Relaxed structures from a DFT study of N on Ge's site at the extrinsic stacking fault on (111) in Ge (Fd-3m)

They can include metastable forms, forms that only their symmetry keeps from distorting, and reference structures, such as a clean host or a free molecule. Many lattices were held, and may come from another functional. Learned potentials proposed many of the starting structures, and made any amorphous part.

A periodic cell with the fault and a point defect at one site (167 Ge and 1 N atoms), relaxed in r2SCAN:
168
Lattice="12.0491 -6.9566 0 0 13.9131 0 0 0 22.9983" pbc="T T T"
Ge 0.003 0.001 2.449
Ge 4.017 -0.004 2.43
Ge 8.031 0.001 2.449
Ge 2.005 3.48 2.43
Ge 6.028 3.48 2.429
Ge 4.017 6.954 2.449
Ge 6.026 -3.471 2.454
Ge 10.048 -3.483 2.454
Ge 10.035 3.473 2.454
Ge 0.007 6.954 2.454
Ge 8.026 6.953 2.454
Ge 2.008 10.443 2.454
Ge 4.017 2.319 3.214
Ge 8.033 -4.638 3.271
Ge 10.041 -1.16 3.263
Ge 2.013 -1.146 3.282
Ge 6.021 -1.146 3.282
Ge 0.014 2.315 3.282
Ge 8.019 2.316 3.282
Ge 2.018 5.787 3.282
Ge 6.015 5.787 3.282
Ge 10.041 5.797 3.263
Ge 0 9.276 3.271
Ge 4.017 9.275 3.264
Ge 8.033 -4.638 5.733
Ge 10.036 -1.156 5.721
Ge 4.016 2.318 5.658
Ge 10.046 5.8 5.721
Ge 0 9.276 5.732
Ge 4.017 9.269 5.721
Ge 2.021 -1.138 5.752
Ge 6.012 -1.137 5.753
Ge 0.025 2.319 5.753
Ge 8.007 2.318 5.753
Ge 2.021 5.775 5.752
Ge 6.012 5.775 5.752
Ge 10.053 -5.794 6.545
Ge 8.024 -2.309 6.545
Ge 10.028 1.162 6.545
Ge 2.012 8.104 6.545
Ge 6.021 8.103 6.545
Ge 0.009 11.604 6.545
Ge 12.042 -2.314 6.551
Ge 2.062 1.19 6.605
Ge 5.97 1.191 6.606
Ge 4.016 4.575 6.604
Ge 8.041 4.642 6.552
Ge 4.017 11.585 6.552
Ge 10.097 -5.786 9.021
Ge 7.995 -2.277 9.021
Ge 12.038 -2.313 9.029
Ge 9.985 1.17 9.021
Ge 8.044 4.644 9.029
Ge 2.026 8.061 9.021
Ge 6.007 8.062 9.021
Ge 0.037 11.636 9.021
Ge 4.016 11.58 9.029
Ge 2.27 1.308 9.122
Ge 5.762 1.311 9.124
Ge 4.018 4.336 9.122
Ge 8.033 -4.638 9.832
Ge 10.026 -1.152 9.845
Ge 2.065 -1.089 9.846
Ge 5.967 -1.088 9.846
Ge 0.092 2.332 9.846
N 4.019 2.317 9.84
Ge 7.941 2.332 9.846
Ge 2.042 5.71 9.846
Ge 5.991 5.711 9.846
Ge 10.055 5.805 9.845
Ge 0 9.275 9.832
Ge 4.016 9.258 9.845
Ge 4.018 2.318 11.972
Ge 8.033 -4.639 12.287
Ge 12.048 -4.634 12.291
Ge 6.022 -1.164 12.29
Ge 10.035 -1.157 12.295
Ge 8.035 2.323 12.291
Ge 2.004 5.796 12.291
Ge 6.03 5.796 12.291
Ge 10.048 5.8 12.296
Ge 0.001 9.274 12.287
Ge 4.017 9.267 12.295
Ge 2.012 12.749 12.291
Ge 4.017 0.042 13.026
Ge 2.047 3.456 13.026
Ge 5.988 3.456 13.027
Ge 10.039 -3.476 13.112
Ge 0.007 0.003 13.111
Ge 8.028 0.003 13.111
Ge 12.046 0 13.112
Ge 10.045 3.48 13.112
Ge 4.017 6.949 13.112
Ge 8.038 6.957 13.112
Ge 2.01 10.43 13.112
Ge 6.024 10.43 13.111
Ge 4.017 0.03 15.538
Ge 2.037 3.461 15.539
Ge 5.998 3.461 15.539
Ge 6.026 -3.477 15.592
Ge 10.044 -3.481 15.592
Ge 8.035 -0.002 15.59
Ge 10.04 3.476 15.592
Ge 0.003 6.954 15.592
Ge 4.017 6.957 15.59
Ge 8.032 6.954 15.592
Ge 2.009 10.436 15.592
Ge 0 13.911 15.59
Ge 8.034 -4.639 16.418
Ge 2.019 -1.151 16.394
Ge 6.015 -1.151 16.394
Ge 10.042 -1.161 16.415
Ge 0.015 2.322 16.394
Ge 4.017 2.317 16.419
Ge 8.02 2.321 16.394
Ge 2.013 5.782 16.394
Ge 6.022 5.782 16.394
Ge 10.042 5.796 16.415
Ge 0.001 9.274 16.417
Ge 4.017 9.275 16.415
Ge 8.034 -4.639 18.878
Ge 2.016 -1.158 18.861
Ge 6.019 -1.158 18.861
Ge 10.04 -1.159 18.874
Ge 0.007 2.322 18.861
Ge 4.017 2.318 18.878
Ge 8.028 2.322 18.861
Ge 2.009 5.789 18.861
Ge 6.026 5.789 18.861
Ge 10.044 5.797 18.874
Ge 0.001 9.274 18.877
Ge 4.018 9.272 18.874
Ge 10.046 -5.795 19.693
Ge 8.029 -2.317 19.692
Ge 2.009 1.158 19.691
Ge 6.027 1.158 19.691
Ge 10.038 1.161 19.693
Ge 0 4.637 19.691
Ge 4.017 4.638 19.691
Ge 8.035 4.637 19.691
Ge 2.009 8.11 19.692
Ge 6.026 8.11 19.693
Ge 0.006 11.596 19.692
Ge 4.018 11.592 19.691
Ge 10.043 -5.798 22.159
Ge 8.034 -2.318 22.159
Ge 12.048 -2.318 22.153
Ge 2.008 1.158 22.153
Ge 6.027 1.158 22.153
Ge 10.041 1.159 22.159
Ge 4.017 4.639 22.153
Ge 8.036 4.638 22.153
Ge 2.01 8.115 22.159
Ge 6.025 8.115 22.159
Ge 0.001 11.594 22.159
Ge 4.017 11.591 22.153
Ge 6.026 -3.476 22.985
Ge 10.044 -3.48 22.985
Ge 0.003 0 22.983
Ge 4.017 -0.004 22.969
Ge 8.032 0 22.984
Ge 2.006 3.479 22.969
Ge 6.029 3.479 22.968
Ge 10.04 3.476 22.985
Ge 0.003 6.955 22.985
Ge 4.017 6.954 22.984
Ge 8.032 6.955 22.985
Ge 2.009 10.437 22.985

A periodic cell with the fault and a point defect at one site (167 Ge and 1 N atoms), relaxed in r2SCAN:
168
Lattice="12.0491 -6.9566 0 0 13.9131 0 0 0 22.9983" pbc="T T T"
Ge 10.053 -3.486 0.004
Ge 6.012 3.471 0.005
Ge 2.008 10.448 0.004
Ge 6.029 -3.482 2.438
Ge 8.038 -0.002 2.438
Ge 10.038 3.475 2.438
Ge 0 6.961 2.438
Ge 4.018 6.961 2.438
Ge 8.029 6.954 2.438
Ge 10.062 -3.49 2.476
Ge 0.004 0.002 2.457
Ge 4.013 0.002 2.457
Ge 2.009 3.474 2.457
Ge 6.005 3.467 2.476
Ge 2.009 10.458 2.476
Ge 6.029 -1.162 3.253
Ge 10.046 -1.161 3.263
Ge 2.009 -1.125 3.32
Ge 0.03 2.301 3.321
Ge 3.988 2.301 3.32
Ge 8.031 2.315 3.264
Ge 2.009 5.801 3.253
Ge 6.021 5.796 3.264
Ge 10.038 5.795 3.253
Ge -0.001 9.279 3.263
Ge 4.018 9.279 3.263
Ge 8.036 9.272 3.264
Ge 6.028 -1.161 5.708
Ge 10.043 -1.158 5.721
Ge 8.034 2.317 5.721
Ge 2.009 5.8 5.708
Ge 6.025 5.798 5.721
Ge 10.039 5.795 5.708
Ge -0.001 9.275 5.721
Ge 4.02 9.275 5.721
Ge 8.033 9.273 5.721
Ge 2.009 -1.121 5.807
Ge 0.035 2.299 5.808
Ge 3.984 2.299 5.807
Ge 4.025 -2.317 6.54
Ge 8.035 -2.319 6.536
Ge 6.028 1.151 6.541
Ge 10.042 1.159 6.54
Ge 0.007 4.643 6.54
Ge 4.012 4.643 6.54
Ge 8.033 4.637 6.537
Ge 12.042 4.639 6.54
Ge 2.01 8.117 6.536
Ge 6.026 8.116 6.54
Ge 10.04 8.108 6.541
Ge 2.01 1.159 6.852
Ge 10.135 -5.817 9.011
Ge 8.05 -2.329 9.016
Ge 3.988 -2.229 9.011
Ge 5.932 1.139 9.011
N 2.011 1.158 9.036
Ge 10.042 1.159 9.018
Ge 0.065 4.566 9.011
Ge 3.954 4.566 9.011
Ge 8.018 4.628 9.016
Ge 2.009 8.134 9.016
Ge 6.025 8.115 9.018
Ge 0.031 11.685 9.011
Ge 2.01 -0.855 9.731
Ge 0.265 2.166 9.732
Ge 3.754 2.165 9.732
Ge 8.089 -4.655 9.832
Ge 6.038 -1.167 9.839
Ge 10.084 -1.2 9.832
Ge 7.979 2.302 9.832
Ge 2.009 5.811 9.839
Ge 5.983 5.757 9.832
Ge 10.03 5.789 9.839
Ge 0.015 9.331 9.831
Ge 4.004 9.331 9.832
Ge 2.009 -1.094 12.222
Ge 0.058 2.285 12.223
Ge 3.96 2.285 12.223
Ge 6.023 -1.16 12.291
Ge 10.052 -1.166 12.282
Ge 8.024 2.311 12.282
Ge 2.009 5.794 12.291
Ge 6.015 5.791 12.283
Ge 10.043 5.797 12.291
Ge -0.001 9.286 12.282
Ge 4.017 9.286 12.283
Ge 8.043 9.268 12.282
Ge 6.033 -3.478 13.108
Ge 10.077 -3.5 13.056
Ge 0.003 0 13.119
Ge 4.014 0.001 13.12
Ge 8.036 -0.009 13.108
Ge 2.009 3.474 13.12
Ge 5.99 3.457 13.057
Ge 10.033 3.479 13.109
Ge 8.03 6.948 13.109
Ge 0.006 6.962 13.108
Ge 4.011 6.962 13.109
Ge 2.008 10.475 13.057
Ge 6.031 -3.48 15.59
Ge 10.06 -3.49 15.558
Ge 0 -0.001 15.6
Ge 4.016 -0.001 15.6
Ge 8.037 -0.005 15.59
Ge 2.008 3.478 15.6
Ge 6.006 3.467 15.558
Ge 10.035 3.476 15.591
Ge 0.002 6.962 15.59
Ge 4.015 6.962 15.591
Ge 8.029 6.952 15.591
Ge 2.008 10.456 15.558
Ge 8.044 -4.638 16.404
Ge 2.008 -1.157 16.421
Ge 6.028 -1.162 16.419
Ge 10.047 -1.17 16.403
Ge 0.003 2.316 16.421
Ge 4.014 2.316 16.421
Ge 8.021 2.318 16.403
Ge 2.008 5.801 16.419
Ge 6.019 5.787 16.403
Ge 10.037 5.794 16.419
Ge 0.006 9.284 16.404
Ge 4.011 9.285 16.403
Ge 8.039 -4.638 18.868
Ge 2.008 -1.16 18.881
Ge 6.027 -1.162 18.882
Ge 10.044 -1.166 18.867
Ge 0 2.318 18.881
Ge 4.016 2.318 18.881
Ge 8.026 2.318 18.868
Ge 2.008 5.8 18.882
Ge 6.021 5.79 18.868
Ge 10.038 5.795 18.882
Ge 0.004 9.281 18.868
Ge 4.013 9.281 18.867
Ge 10.042 -5.799 19.702
Ge 4.016 -2.318 19.702
Ge 8.039 -2.323 19.7
Ge 2.008 1.159 19.7
Ge 6.023 1.158 19.702
Ge 10.041 1.159 19.679
Ge 0.001 4.636 19.702
Ge 4.015 4.637 19.702
Ge 8.026 4.633 19.701
Ge 2.008 8.123 19.7
Ge 6.024 8.115 19.679
Ge 0 11.595 19.702
Ge 10.041 1.159 22.144
Ge 6.025 8.115 22.144
Ge 10.042 -5.799 22.165
Ge 4.017 -2.317 22.165
Ge 8.043 -2.325 22.166
Ge 2.008 1.159 22.162
Ge 6.023 1.157 22.165
Ge 0.002 4.636 22.165
Ge 4.014 4.636 22.165
Ge 8.023 4.631 22.167
Ge 2.008 8.127 22.166
Ge 0 11.596 22.165
Ge 0.003 0.001 22.99
Ge 4.013 0.001 22.99
Ge 8.037 -0.002 22.976
Ge 2.008 3.474 22.99
Ge 10.038 3.475 22.976
Ge -0.001 6.96 22.975
Ge 4.017 6.96 22.976
Ge 8.029 6.955 22.976
Ge 6.027 10.432 22.975

A periodic cell with the fault and a point defect at one site (167 Ge and 1 N atoms), relaxed in r2SCAN:
168
Lattice="12.0491 -6.9566 0 0 13.9131 0 0 0 22.9983" pbc="T T T"
Ge 10.062 -3.491 0.017
Ge 6.004 3.466 0.017
Ge 2.009 10.458 0.017
Ge 6.031 -3.479 2.444
Ge 0.003 0.002 2.437
Ge 4.013 0.002 2.438
Ge 8.037 -0.006 2.445
Ge 2.008 3.474 2.438
Ge 10.035 3.477 2.445
Ge 0.003 6.963 2.444
Ge 4.014 6.962 2.445
Ge 8.029 6.951 2.445
Ge 10.076 -3.499 2.497
Ge 5.99 3.458 2.497
Ge 2.008 10.475 2.497
Ge 8.042 -4.643 3.268
Ge 6.024 -1.159 3.257
Ge 10.05 -1.165 3.268
Ge 2.008 -1.093 3.331
Ge 0.057 2.286 3.331
Ge 3.959 2.286 3.331
Ge 8.024 2.313 3.269
Ge 2.008 5.796 3.257
Ge 6.016 5.792 3.269
Ge 10.042 5.797 3.257
Ge 0.001 9.286 3.268
Ge 4.016 9.286 3.268
Ge 8.088 -4.654 5.722
Ge 6.037 -1.167 5.714
Ge 10.083 -1.199 5.722
Ge 7.978 2.303 5.723
Ge 2.008 5.811 5.714
Ge 5.983 5.757 5.723
Ge 10.029 5.79 5.714
Ge 0.014 9.331 5.722
Ge 4.003 9.331 5.723
Ge 2.009 -0.854 5.825
Ge 0.266 2.166 5.825
Ge 3.752 2.166 5.824
Ge 10.135 -5.817 6.544
Ge 8.048 -2.328 6.539
Ge 3.987 -2.228 6.544
Ge 5.931 1.139 6.544
N 2.01 1.159 6.52
Ge 10.041 1.159 6.537
Ge 0.065 4.566 6.544
Ge 3.952 4.566 6.544
Ge 8.018 4.629 6.539
Ge 2.008 8.133 6.54
Ge 6.024 8.116 6.537
Ge 0.03 11.686 6.544
Ge 2.009 1.159 8.706
Ge 4.024 -2.317 9.014
Ge 8.034 -2.32 9.018
Ge 6.027 1.152 9.015
Ge 10.042 1.16 9.014
Ge 0.006 4.643 9.014
Ge 4.011 4.642 9.014
Ge 8.032 4.637 9.018
Ge 12.042 4.64 9.014
Ge 2.009 8.117 9.019
Ge 6.025 8.115 9.014
Ge 10.039 8.109 9.014
Ge 2.009 -1.121 9.75
Ge 0.034 2.299 9.749
Ge 3.983 2.299 9.75
Ge 6.027 -1.161 9.845
Ge 10.042 -1.158 9.834
Ge 8.034 2.317 9.834
Ge 2.008 5.799 9.845
Ge 6.023 5.798 9.834
Ge 10.039 5.796 9.845
Ge -0.001 9.276 9.834
Ge 4.019 9.275 9.834
Ge 8.032 9.273 9.834
Ge 2.009 -1.124 12.234
Ge 0.031 2.301 12.234
Ge 3.987 2.301 12.235
Ge 6.028 -1.161 12.295
Ge 10.046 -1.16 12.287
Ge 8.031 2.315 12.287
Ge 2.009 5.799 12.295
Ge 6.021 5.796 12.287
Ge 10.039 5.796 12.295
Ge 0 9.279 12.287
Ge 4.019 9.279 12.287
Ge 8.036 9.271 12.287
Ge 6.029 -3.479 13.114
Ge 10.062 -3.49 13.078
Ge 0.004 0.001 13.101
Ge 4.014 0.001 13.101
Ge 8.036 -0.004 13.114
Ge 2.009 3.474 13.101
Ge 6.006 3.466 13.078
Ge 10.038 3.477 13.114
Ge 0.002 6.96 13.114
Ge 4.015 6.96 13.114
Ge 8.031 6.953 13.114
Ge 2.01 10.458 13.078
Ge 6.028 -3.479 15.596
Ge 10.052 -3.485 15.571
Ge 0.003 0 15.588
Ge 4.016 0.001 15.589
Ge 8.036 -0.002 15.595
Ge 2.009 3.476 15.589
Ge 6.015 3.472 15.571
Ge 10.04 3.477 15.595
Ge 0.002 6.959 15.595
Ge 4.017 6.958 15.595
Ge 8.032 6.954 15.595
Ge 2.01 10.446 15.571
Ge 8.041 -4.637 16.411
Ge 2.009 -1.158 16.416
Ge 6.027 -1.16 16.42
Ge 10.045 -1.166 16.411
Ge 0.003 2.317 16.416
Ge 4.015 2.317 16.416
Ge 8.027 2.319 16.412
Ge 2.009 5.797 16.419
Ge 6.023 5.79 16.411
Ge 10.041 5.796 16.419
Ge 0.006 9.28 16.411
Ge 4.013 9.28 16.411
Ge 8.037 -4.638 18.873
Ge 2.009 -1.16 18.878
Ge 6.028 -1.162 18.885
Ge 10.043 -1.163 18.873
Ge 0 2.318 18.878
Ge 4.018 2.319 18.878
Ge 8.03 2.319 18.874
Ge 2.009 5.8 18.884
Ge 6.024 5.793 18.873
Ge 10.039 5.795 18.885
Ge 0.004 9.278 18.873
Ge 4.015 9.278 18.874
Ge 10.041 -5.798 19.701
Ge 4.017 -2.32 19.701
Ge 8.041 -2.323 19.708
Ge 2.009 1.159 19.695
Ge 6.026 1.159 19.702
Ge 10.042 1.159 19.689
Ge 0 4.637 19.701
Ge 4.018 4.637 19.702
Ge 8.027 4.633 19.708
Ge 2.009 8.123 19.708
Ge 6.026 8.115 19.689
Ge 0.001 11.593 19.702
Ge 4.019 -2.319 22.164
Ge 8.048 -2.328 22.176
Ge 2.009 1.159 22.156
Ge 6.026 1.157 22.164
Ge 10.041 1.159 22.152
Ge 0.001 4.639 22.164
Ge 4.016 4.638 22.164
Ge 8.018 4.628 22.177
Ge 12.048 4.638 22.164
Ge 2.009 8.133 22.176
Ge 6.025 8.115 22.152
Ge 10.04 8.114 22.164
Ge 6.03 -3.481 22.981
Ge 0 0 22.977
Ge 4.017 0 22.977
Ge 8.038 -0.004 22.982
Ge 2.008 3.478 22.978
Ge 10.036 3.476 22.982
Ge 0.001 6.962 22.981
Ge 4.016 6.962 22.982
Ge 8.028 6.952 22.982

A periodic cell with the fault and a point defect at one site (167 Ge and 1 N atoms), relaxed in r2SCAN:
168
Lattice="12.0491 -6.9566 0 0 13.9131 0 0 0 22.9983" pbc="T T T"
Ge 4.017 0.037 0.039
Ge 2.041 3.46 0.038
Ge 5.994 3.46 0.038
Ge 10.038 -3.477 2.443
Ge 0.007 0.004 2.439
Ge 8.028 0.004 2.44
Ge 12.047 0.003 2.442
Ge 10.045 3.479 2.443
Ge 4.017 6.95 2.44
Ge 8.036 6.959 2.443
Ge 2.008 10.432 2.443
Ge 6.026 10.431 2.443
Ge 4.017 0.045 2.528
Ge 2.047 3.456 2.528
Ge 5.986 3.456 2.528
Ge 8.033 -4.638 3.267
Ge 2.012 -1.162 3.26
Ge 6.022 -1.163 3.259
Ge 10.036 -1.156 3.253
Ge -0.001 2.323 3.259
Ge 8.035 2.323 3.259
Ge 2.004 5.796 3.259
Ge 6.03 5.796 3.259
Ge 10.048 5.8 3.253
Ge 0.001 9.276 3.267
Ge 4.017 9.269 3.253
Ge 4.017 2.319 3.585
Ge 8.032 -4.638 5.725
Ge 10.027 -1.151 5.708
Ge 2.064 -1.087 5.708
Ge 5.969 -1.087 5.708
Ge 0.09 2.331 5.708
N 4.017 2.318 5.715
Ge 7.942 2.331 5.708
Ge 2.043 5.712 5.708
Ge 5.99 5.713 5.708
Ge 10.055 5.806 5.708
Ge 0 9.275 5.725
Ge 4.016 9.26 5.708
Ge 2.267 1.31 6.432
Ge 5.766 1.309 6.432
Ge 4.016 4.337 6.431
Ge 10.096 -5.786 6.535
Ge 7.996 -2.276 6.535
Ge 12.039 -2.313 6.526
Ge 9.986 1.17 6.535
Ge 8.043 4.644 6.525
Ge 2.027 8.063 6.534
Ge 6.006 8.063 6.534
Ge 0.037 11.637 6.534
Ge 4.016 11.583 6.526
Ge 2.061 1.191 8.948
Ge 5.97 1.191 8.949
Ge 4.016 4.576 8.948
Ge 10.053 -5.795 9.01
Ge 8.024 -2.309 9.01
Ge 12.042 -2.314 9.004
Ge 10.027 1.162 9.01
Ge 8.04 4.642 9.004
Ge 2.012 8.105 9.01
Ge 6.02 8.104 9.01
Ge 0.008 11.604 9.01
Ge 4.016 11.586 9.004
Ge 8.032 -4.638 9.821
Ge 10.035 -1.156 9.834
Ge 2.019 -1.136 9.802
Ge 6.013 -1.136 9.802
Ge 0.025 2.318 9.802
Ge 8.006 2.318 9.801
Ge 2.022 5.776 9.801
Ge 6.01 5.775 9.801
Ge 10.046 5.8 9.833
Ge -0.001 9.276 9.821
Ge 4.016 9.27 9.834
Ge 4.016 2.319 9.895
Ge 8.033 -4.638 12.279
Ge 10.041 -1.159 12.287
Ge 2.011 -1.144 12.269
Ge 6.021 -1.144 12.269
Ge 0.015 2.314 12.269
Ge 4.016 2.319 12.334
Ge 8.018 2.314 12.268
Ge 2.02 5.787 12.268
Ge 6.013 5.787 12.268
Ge 10.04 5.797 12.287
Ge 0 9.276 12.279
Ge 4.017 9.276 12.287
Ge 6.026 -3.469 13.097
Ge 10.049 -3.484 13.097
Ge 0.001 0.001 13.109
Ge 4.016 -0.004 13.124
Ge 8.031 0.001 13.11
Ge 2.005 3.481 13.123
Ge 6.028 3.48 13.123
Ge 10.033 3.472 13.097
Ge 0.009 6.953 13.097
Ge 4.016 6.955 13.11
Ge 8.024 6.953 13.097
Ge 2.007 10.445 13.097
Ge 6.026 -3.473 15.585
Ge 10.046 -3.482 15.584
Ge 0 -0.001 15.597
Ge 4.017 -0.003 15.603
Ge 8.034 -0.001 15.597
Ge 2.006 3.48 15.603
Ge 6.028 3.48 15.603
Ge 10.038 3.475 15.584
Ge 0.006 6.954 15.584
Ge 4.017 6.957 15.597
Ge 8.029 6.954 15.584
Ge 2.008 10.44 15.584
Ge 8.034 -4.638 16.407
Ge 2.008 -1.16 16.424
Ge 6.027 -1.16 16.425
Ge 10.048 -1.163 16.417
Ge 0 2.318 16.424
Ge 4.017 2.319 16.421
Ge 8.035 2.318 16.424
Ge 2.01 5.798 16.424
Ge 6.025 5.798 16.424
Ge 10.036 5.793 16.417
Ge 0.001 9.275 16.408
Ge 4.017 9.282 16.417
Ge 8.034 -4.638 18.871
Ge 2.009 -1.159 18.886
Ge 6.026 -1.159 18.886
Ge 10.051 -1.165 18.884
Ge 0.002 2.317 18.886
Ge 4.018 2.319 18.882
Ge 8.033 2.318 18.886
Ge 2.01 5.797 18.886
Ge 6.025 5.797 18.886
Ge 10.033 5.792 18.884
Ge 0.001 9.275 18.871
Ge 4.018 9.285 18.884
Ge 4.017 -2.307 19.723
Ge 8.037 -2.32 19.698
Ge 2.012 1.16 19.707
Ge 6.024 1.16 19.707
Ge 10.045 1.157 19.698
Ge 0.012 4.631 19.723
Ge 4.017 4.635 19.707
Ge 8.023 4.631 19.723
Ge 12.047 4.636 19.698
Ge 2.01 8.119 19.698
Ge 6.025 8.119 19.698
Ge 10.039 8.114 19.697
Ge 4.017 -2.296 22.196
Ge 8.037 -2.319 22.158
Ge 2.013 1.161 22.171
Ge 6.022 1.161 22.171
Ge 10.044 1.156 22.158
Ge 0.021 4.626 22.196
Ge 4.018 4.634 22.171
Ge 8.013 4.626 22.196
Ge 12.047 4.637 22.158
Ge 2.011 8.119 22.159
Ge 6.024 8.119 22.159
Ge 10.04 8.113 22.158
Ge 6.028 -3.476 22.983
Ge 10.043 -3.482 22.983
Ge 0.001 0 22.978
Ge 8.033 0 22.979
Ge 10.041 3.475 22.983
Ge 0.004 6.957 22.982
Ge 4.018 6.956 22.979
Ge 8.031 6.957 22.983
Ge 2.007 10.437 22.983

A periodic cell with the fault and a point defect at one site (167 Ge and 1 N atoms), relaxed in r2SCAN:
168
Lattice="12.0491 -6.9566 0 0 13.9131 0 0 0 22.9983" pbc="T T T"
Ge 0 0 0.303
Ge 10.076 -3.563 2.43
Ge 6.013 -3.471 2.436
N 0.002 -0.002 2.441
Ge 3.928 0.012 2.43
Ge 8.034 0 2.438
Ge 1.975 3.395 2.431
Ge 6.038 3.486 2.436
Ge 10.097 3.55 2.431
Ge 0.001 6.942 2.436
Ge 4.017 6.957 2.438
Ge 8.123 6.969 2.431
Ge 1.954 10.506 2.43
Ge 1.752 -1.011 3.149
Ge 0.001 2.02 3.148
Ge 10.3 5.946 3.149
Ge 8.026 -4.634 3.25
Ge 4.024 2.323 3.25
Ge 0.001 9.267 3.25
Ge 10.056 -1.211 3.252
Ge 5.974 -1.146 3.252
Ge 8.071 2.356 3.252
Ge 1.995 5.746 3.252
Ge 6.077 5.811 3.252
Ge 3.98 9.313 3.251
Ge 1.953 -1.127 5.641
Ge 0.001 2.254 5.641
Ge 10.099 5.83 5.641
Ge 8.037 -4.639 5.708
Ge 6.018 -1.155 5.705
Ge 10.042 -1.169 5.705
Ge 4.015 2.317 5.708
Ge 8.042 2.323 5.705
Ge 2.01 5.788 5.705
Ge 6.034 5.801 5.705
Ge 0.001 9.279 5.708
Ge 4.01 9.28 5.705
Ge 10.046 -5.799 6.538
Ge 3.983 -2.299 6.479
Ge 8.028 -2.321 6.53
Ge 2.006 1.158 6.538
Ge 6.027 1.165 6.53
Ge 10.047 1.155 6.53
Ge 0.001 4.598 6.479
Ge 4.024 4.635 6.53
Ge 8.069 4.657 6.479
Ge 2.005 8.112 6.53
Ge 6.025 8.122 6.53
Ge 0.001 11.598 6.538
Ge 10.044 -5.798 9.018
Ge 3.999 -2.309 8.98
Ge 8.03 -2.318 9.012
Ge 2.008 1.158 9.018
Ge 6.029 1.162 9.012
Ge 10.044 1.154 9.012
Ge 0.002 4.617 8.98
Ge 4.023 4.638 9.012
Ge 8.052 4.647 8.981
Ge 2.008 8.111 9.012
Ge 6.023 8.119 9.012
Ge 0.001 11.595 9.019
Ge 8.033 -4.638 9.835
Ge 2.007 -1.158 9.841
Ge 6.016 -1.161 9.825
Ge 10.048 -1.168 9.825
Ge 0.002 2.316 9.841
Ge 4.019 2.319 9.836
Ge 8.038 2.327 9.825
Ge 2.004 5.789 9.825
Ge 6.036 5.796 9.825
Ge 10.045 5.798 9.841
Ge 0.001 9.274 9.836
Ge 4.014 9.284 9.825
Ge 8.035 -4.639 12.293
Ge 2.009 -1.16 12.298
Ge 6.02 -1.163 12.286
Ge 10.047 -1.163 12.286
Ge 0.001 2.318 12.297
Ge 4.017 2.318 12.293
Ge 8.034 2.324 12.287
Ge 2.004 5.793 12.286
Ge 6.031 5.794 12.287
Ge 10.042 5.796 12.297
Ge 0.001 9.276 12.293
Ge 4.017 9.281 12.286
Ge 6.028 -3.48 13.119
Ge 10.042 -3.48 13.12
Ge 0.001 -0.001 13.119
Ge 4.017 0 13.12
Ge 8.034 -0.001 13.101
Ge 2.009 3.477 13.12
Ge 6.023 3.476 13.12
Ge 10.043 3.478 13.12
Ge 0.001 6.958 13.12
Ge 4.018 6.956 13.101
Ge 8.035 6.956 13.12
Ge 2.008 10.434 13.12
Ge 6.032 -3.483 15.607
Ge 10.043 -3.48 15.604
Ge 0 -0.001 15.602
Ge 4.015 -0.001 15.604
Ge 8.033 -0.001 15.589
Ge 2.007 3.477 15.604
Ge 6.018 3.474 15.607
Ge 10.042 3.479 15.605
Ge 0 6.964 15.607
Ge 4.017 6.956 15.589
Ge 8.035 6.955 15.604
Ge 2.008 10.436 15.605
Ge 8.043 -4.644 16.444
Ge 2.006 -1.159 16.431
Ge 6.027 -1.16 16.421
Ge 10.041 -1.158 16.421
Ge 0 2.316 16.431
Ge 4.007 2.313 16.445
Ge 8.032 2.316 16.421
Ge 2.01 5.798 16.421
Ge 6.023 5.796 16.421
Ge 10.044 5.798 16.431
Ge 0 9.286 16.445
Ge 4.018 9.273 16.421
Ge 8.052 -4.649 18.915
Ge 2.004 -1.157 18.894
Ge 6.026 -1.162 18.881
Ge 10.042 -1.157 18.881
Ge 0 2.315 18.894
Ge 3.997 2.308 18.915
Ge 8.03 2.318 18.881
Ge 2.007 5.8 18.881
Ge 6.023 5.795 18.881
Ge 10.044 5.799 18.894
Ge 0 9.298 18.915
Ge 4.019 9.275 18.88
Ge 4.016 -2.319 19.7
Ge 8.035 -2.319 19.702
Ge 6.023 1.157 19.702
Ge 10.04 1.161 19.702
Ge 0 4.638 19.7
Ge 4.014 4.638 19.702
Ge 8.033 4.637 19.701
Ge 2.009 8.119 19.702
Ge 6.026 8.114 19.702
Ge 10.072 -5.815 19.757
Ge 1.977 1.142 19.757
Ge 0 11.63 19.757
Ge 10.079 -5.819 22.245
Ge 4.011 -2.315 22.16
Ge 8.03 -2.317 22.16
Ge 1.97 1.138 22.245
Ge 6.028 1.161 22.16
Ge 10.042 1.156 22.16
Ge 0 4.632 22.16
Ge 4.02 4.639 22.16
Ge 8.039 4.641 22.16
Ge 2.008 8.113 22.16
Ge 6.022 8.118 22.16
Ge 0 11.639 22.245
Ge 6.019 -3.475 22.976
Ge 10.036 -3.479 22.979
Ge 4.018 0.006 22.979
Ge 8.033 0 22.98
Ge 2.014 3.478 22.979
Ge 6.03 3.481 22.976
Ge 10.045 3.474 22.979
Ge 0.001 6.951 22.976
Ge 4.016 6.957 22.98
Ge 8.031 6.962 22.979
Ge 2.004 10.431 22.979
